Relaxed crystal structures

VBO3 (R-3c), relaxed in r2SCAN:
{"group": "R-3c", "cell": {"a": 4.62, "c": 14.519}, "sites": [["V", "6b", 0, 0, 0], ["B", "6a", 0, 0, 0.25], ["O", "18e", 0.2981, 0, 0.25]]}

NiGeO3 (R-3), relaxed in r2SCAN:
{"group": "R-3", "cell": {"a": 4.931, "c": 13.704}, "sites": [["Ni", "6c", 0, 0, 0.1453], ["Ge", "6c", 0, 0, 0.3472], ["O", "18f", 0.0192, 0.3728, 0.9227]]}

MgVO3 (P-1), relaxed in r2SCAN:
{"group": "P-1", "cell": {"a": 5.398, "b": 5.393, "c": 5.51, "alpha": 53.75, "beta": 55.15, "gamma": 55.27}, "sites": [["Mg", "2i", 0.3585, 0.3579, 0.3495], ["V", "2i", 0.1645, 0.1407, 0.1425], ["O", "2i", 0.5647, 0.9468, 0.2303], ["O", "2i", 0.2229, 0.5496, 0.9654], ["O", "2i", 0.9427, 0.2165, 0.576]]}
